Relaxed structures: Pnma Co2Si(100) on Fd-3m C(100)

1 cell of Co2Si(100) on 4 of C(100), with [010] along [001]; the film is strained by +1.9% and −2.8% in the plane and +0.7% along its normal. The learned potential PET-MAD placed the film on the substrate, for up to three pairs of terminations. DFT then relaxed up to 6 Å on each side of the interface, with the rest of the substrate held and the rest of the film rigid, and the same atoms of each slab alone.

The strained slab of Pnma Co2Si(100) alone (20 Co and 10 Si atoms), relaxed in r2SCAN+rVV10:
30
Lattice="2.5165 2.5165 0 -5.0329 5.0329 0 0 0 25.6" pbc="T T F"
Co -2.982 6.738 7.278
Co -1.825 3.063 7.536
Si -3.431 4.67 8.101
Si 0.269 3.486 8.29
Co -0.057 1.295 8.375
Co -1.351 5.106 8.852
Co -3.03 6.785 9.542
Co -1.491 2.73 9.846
Co -3.219 4.457 10.491
Si 0.156 1.083 10.679
Si -1.087 4.841 11.098
Co 0.545 3.21 11.269
Co -2.736 6.49 11.888
Co -1.802 3.039 12.282
Co -0.058 1.299 12.924
Si -3.436 4.671 13.053
Si 0.339 3.417 13.539
Co -1.318 5.07 13.684
Co -3.031 6.786 14.29
Co -1.495 2.734 14.693
Co -3.206 4.443 15.335
Si 0.172 1.067 15.398
Co 0.566 3.189 16.013
Si -1.11 4.866 15.985
Co -2.775 6.528 16.725
Co -1.725 2.962 17.11
Co -0.059 1.3 17.628
Si -3.405 4.644 17.742
Si 0.293 3.464 18.244
Co -1.297 5.053 18.346

The strained slab of Pnma Co2Si(100) alone (20 Co and 10 Si atoms), relaxed in r2SCAN+rVV10:
30
Lattice="2.5165 2.5165 0 -5.0329 5.0329 0 0 0 25.6" pbc="T T F"
Co 0.459 3.182 7.169
Si -1.151 4.792 7.722
Co -2.791 6.431 7.757
Si 0.091 1.033 8.103
Co -1.516 2.641 8.486
Co -3.182 4.306 8.927
Co 0.816 2.825 9.419
Co -0.905 4.546 10.045
Si -2.562 6.202 10.102
Si -1.307 2.431 10.713
Co 0.344 0.781 10.761
Co -2.961 4.084 11.355
Co 0.523 3.119 11.828
Co -2.774 6.415 12.396
Si -1.13 4.769 12.555
Si 0.13 0.993 13.052
Co -1.526 2.655 13.183
Co -3.241 4.367 13.779
Co 0.805 2.836 14.205
Co -0.906 4.548 14.842
Si -2.562 6.205 14.888
Co 0.361 0.765 15.528
Si -1.295 2.421 15.469
Co -2.956 4.08 16.168
Co 0.581 3.06 16.645
Co -2.781 6.424 17.131
Si -1.16 4.803 17.474
Si 0.115 1.011 17.839
Co -1.516 2.642 17.832
Co -3.283 4.41 18.405

The strained slab of Pnma Co2Si(100) alone (20 Co and 10 Si atoms), relaxed in r2SCAN+rVV10:
30
Lattice="2.5165 2.5165 0 -5.0329 5.0329 0 0 0 25.6" pbc="T T F"
Si 0.477 3.424 7.333
Co -1.107 5.008 7.257
Si -3.214 4.599 7.822
Co 0.135 1.25 7.973
Co -1.529 2.914 8.473
Co -2.583 6.484 8.854
Co 0.745 3.156 9.575
Si -0.93 4.831 9.595
Si 0.353 1.032 10.194
Co -3.032 4.416 10.267
Co -1.299 2.683 10.884
Co -2.851 6.752 11.306
Co -1.116 5.016 11.899
Si 0.526 3.376 12.065
Si -3.245 4.626 12.551
Co 0.132 1.255 12.682
Co -1.593 2.977 13.307
Co -2.548 6.447 13.693
Co 0.745 3.156 14.331
Si -0.897 4.799 14.468
Si 0.357 1.027 14.921
Co -3.019 4.403 15.101
Co -1.291 2.675 15.731
Co -2.836 6.737 16.061
Co -1.144 5.046 16.72
Si 0.457 3.444 17.218
Co 0.135 1.248 17.251
Si -3.226 4.615 17.467
Co -1.616 3 18.031
Co -2.759 6.664 18.346
